Relaxed structures from a DFT study of the reaction O-SiH3* + H2O2 → O-SiH2(OH)* + H2O (oxidant's insertion; following O-H* + SiH3(NiPr2) → O-SiH3* + HNiPr2; the grafted Si is bonded to one O of the surface) on α-cristobalite SiO2(101) with 4.9 single silanols per nm²

They can include metastable forms and reference structures, such as a clean host or a free molecule. Learned potentials proposed many of the starting structures, and made any amorphous part.

A slab (H18O65Si33), relaxed in r2SCAN+rVV10 with the first 40 atoms held:
116
Lattice="12.8567 0 0 -2.0524 12.6918 0 0 0 25" pbc="T T F"
H 7.08 2.814 6
H 3.353 5.987 6
H -0.375 9.16 6
H 8.755 12.333 6
H 1.73 0.184 6.474
H 10.859 3.357 6.474
H 7.132 6.53 6.474
H 3.405 9.703 6.474
O 5.86 1.102 7.332
O 2.133 4.275 7.332
O 11.262 7.448 7.332
O 7.535 10.621 7.332
Si 6.589 2.542 7.355
Si 2.862 5.715 7.355
Si -0.866 8.888 7.355
Si 8.264 12.061 7.355
Si 2.254 0.294 7.843
O 9.266 0.518 7.774
Si 11.383 3.467 7.843
O 5.539 3.691 7.774
Si 7.656 6.64 7.843
O 1.812 6.864 7.774
Si 3.929 9.813 7.843
O 10.942 10.037 7.774
O 0 2.816 7.898
O 9.129 5.989 7.898
O 5.402 9.162 7.898
O 1.675 12.335 7.898
Si 5.232 0.017 8.345
O 2.383 1.84 8.29
Si 1.505 3.19 8.345
O 11.512 5.013 8.29
Si 10.634 6.363 8.345
O 7.785 8.186 8.29
Si 6.907 9.536 8.345
O 4.058 11.358 8.29
O 7.806 2.577 8.414
O 4.078 5.75 8.414
O 0.351 8.923 8.414
O 9.48 12.096 8.414
Si 10.773 11.237 8.846
Si 9.109 1.72 8.85
O 10.408 2.678 8.864
Si 5.378 4.892 8.854
O 6.68 5.849 8.863
Si 1.65 8.064 8.855
O 2.951 9.022 8.864
O -0.773 12.185 8.867
O 5.233 0.628 9.841
O 1.537 3.83 9.825
O 10.671 7.011 9.82
O 6.926 10.185 9.823
O 8.945 1.141 10.35
O 10.508 10.654 10.326
O 5.202 4.319 10.354
O 1.471 7.489 10.354
O 9.244 5.319 11.218
O 5.504 8.508 11.241
Si 4.621 0.414 11.318
O 0.169 2.116 11.254
Si 0.903 3.559 11.28
Si 10.016 6.741 11.263
Si 6.29 9.922 11.277
O 1.794 11.687 11.37
O -0.147 4.738 11.63
O 8.984 7.929 11.615
O 3.618 1.624 11.675
O 5.273 11.117 11.661
Si 11.072 10.81 11.831
Si 9.467 1.351 11.87
Si 5.709 4.528 11.881
Si 1.96 7.673 11.889
O -0.318 10.145 11.901
O 10.936 0.731 12.1
O 7.181 3.906 12.102
O 3.441 7.076 12.111
O 9.574 2.914 12.249
O -1.615 12.362 12.245
O 5.834 6.095 12.255
O 2.059 9.232 12.304
O 5.831 0.461 12.395
Si 12.49 1.065 12.373
O 2.067 3.613 12.399
Si 8.726 4.282 12.358
O 11.181 6.755 12.385
Si 4.983 7.461 12.371
O 7.466 9.938 12.387
Si 1.166 10.574 12.365
O 8.426 0.571 12.83
Si 3.391 2.772 12.804
Si -0.363 5.886 12.753
O 0.923 6.863 12.831
Si 8.772 9.06 12.755
O 10.063 10.032 12.832
Si 5.093 12.288 12.76
O 4.672 3.76 12.85
O 8.938 4.967 13.822
O 5.186 8.144 13.837
O -0.15 1.711 13.85
O 1.121 11.157 13.859
H 0.753 1.688 14.196
O 3.045 2.136 14.249
H 9.833 4.902 14.182
O -0.727 5.211 14.19
H 6.082 8.091 14.197
O 8.413 8.359 14.18
O 4.807 11.66 14.241
H 8.807 7.5 14.364
H 5.026 10.735 14.395
H -0.246 4.42 14.451
H 3.688 1.546 14.69
H 3.412 12.633 15.147
O 4.556 0.141 15.428
Si 1.525 11.512 15.391
H 2.213 10.347 15.987
H 0.301 11.897 16.115

A slab (H18O65Si33), relaxed in r2SCAN+rVV10 with the first 40 atoms held:
116
Lattice="12.8567 0 0 -2.0524 12.6918 0 0 0 25" pbc="T T F"
H 7.08 2.814 6
H 3.353 5.987 6
H -0.375 9.16 6
H 8.755 12.333 6
H 1.73 0.184 6.474
H 10.859 3.357 6.474
H 7.132 6.53 6.474
H 3.405 9.703 6.474
O 5.86 1.102 7.332
O 2.133 4.275 7.332
O 11.262 7.448 7.332
O 7.535 10.621 7.332
Si 6.589 2.542 7.355
Si 2.862 5.715 7.355
Si -0.866 8.888 7.355
Si 8.264 12.061 7.355
Si 2.254 0.294 7.843
O 9.266 0.518 7.774
Si 11.383 3.467 7.843
O 5.539 3.691 7.774
Si 7.656 6.64 7.843
O 1.812 6.864 7.774
Si 3.929 9.813 7.843
O 10.942 10.037 7.774
O 0 2.816 7.898
O 9.129 5.989 7.898
O 5.402 9.162 7.898
O 1.675 12.335 7.898
Si 5.232 0.017 8.345
O 2.383 1.84 8.29
Si 1.505 3.19 8.345
O 11.512 5.013 8.29
Si 10.634 6.363 8.345
O 7.785 8.186 8.29
Si 6.907 9.536 8.345
O 4.058 11.358 8.29
O 7.806 2.577 8.414
O 4.078 5.75 8.414
O 0.351 8.923 8.414
O 9.48 12.096 8.414
Si 10.773 11.237 8.847
Si 9.109 1.72 8.852
O 10.408 2.677 8.864
Si 5.379 4.893 8.854
O 6.68 5.849 8.863
Si 1.65 8.065 8.855
O 2.952 9.022 8.864
O -0.773 12.185 8.867
O 5.232 0.625 9.842
O 1.539 3.829 9.824
O 10.675 7.012 9.818
O 6.926 10.184 9.823
O 10.504 10.659 10.329
O 8.944 1.147 10.353
O 5.203 4.324 10.356
O 1.467 7.491 10.355
O 0.167 2.108 11.244
O 9.242 5.315 11.206
O 5.495 8.506 11.235
Si 4.618 0.409 11.318
Si 0.899 3.553 11.275
Si 10.014 6.737 11.257
Si 6.286 9.918 11.275
O 1.788 11.682 11.37
O -0.154 4.729 11.621
O 8.979 7.924 11.605
O 3.615 1.621 11.673
O 5.27 11.114 11.659
Si 11.06 10.809 11.838
Si 9.458 1.356 11.877
Si 5.702 4.533 11.885
Si 1.948 7.671 11.892
O -0.328 10.148 11.907
O 10.928 0.741 12.111
O 7.175 3.917 12.112
O 3.43 7.077 12.115
O 9.563 2.919 12.263
O 5.821 6.099 12.265
O 2.044 9.229 12.312
O -1.63 12.359 12.26
O 5.825 0.454 12.397
Si 12.484 1.07 12.375
O 2.06 3.606 12.398
Si 8.721 4.292 12.357
O 11.176 6.749 12.381
Si 4.972 7.467 12.371
O 7.459 9.928 12.388
Si 1.157 10.575 12.369
Si -0.371 5.873 12.748
O 8.417 0.572 12.833
Si 3.386 2.768 12.802
O 4.664 3.759 12.849
O 0.913 6.853 12.829
Si 8.764 9.047 12.753
O 10.052 10.024 12.833
Si 5.089 12.283 12.761
O -0.146 1.736 13.843
O 8.941 4.998 13.812
O 5.173 8.164 13.831
O 1.118 11.164 13.86
H 0.758 1.709 14.187
O 3.042 2.129 14.245
H 9.84 4.943 14.165
O -0.74 5.182 14.177
H 6.07 8.121 14.19
O 8.412 8.327 14.169
O 4.816 11.646 14.241
H 8.745 7.432 14.304
H -0.314 4.346 14.392
H 4.959 10.7 14.358
H 3.688 1.543 14.688
H 3.415 12.627 15.147
O 4.56 0.141 15.429
Si 1.518 11.52 15.393
H 2.195 10.351 15.994
H 0.296 11.916 16.113
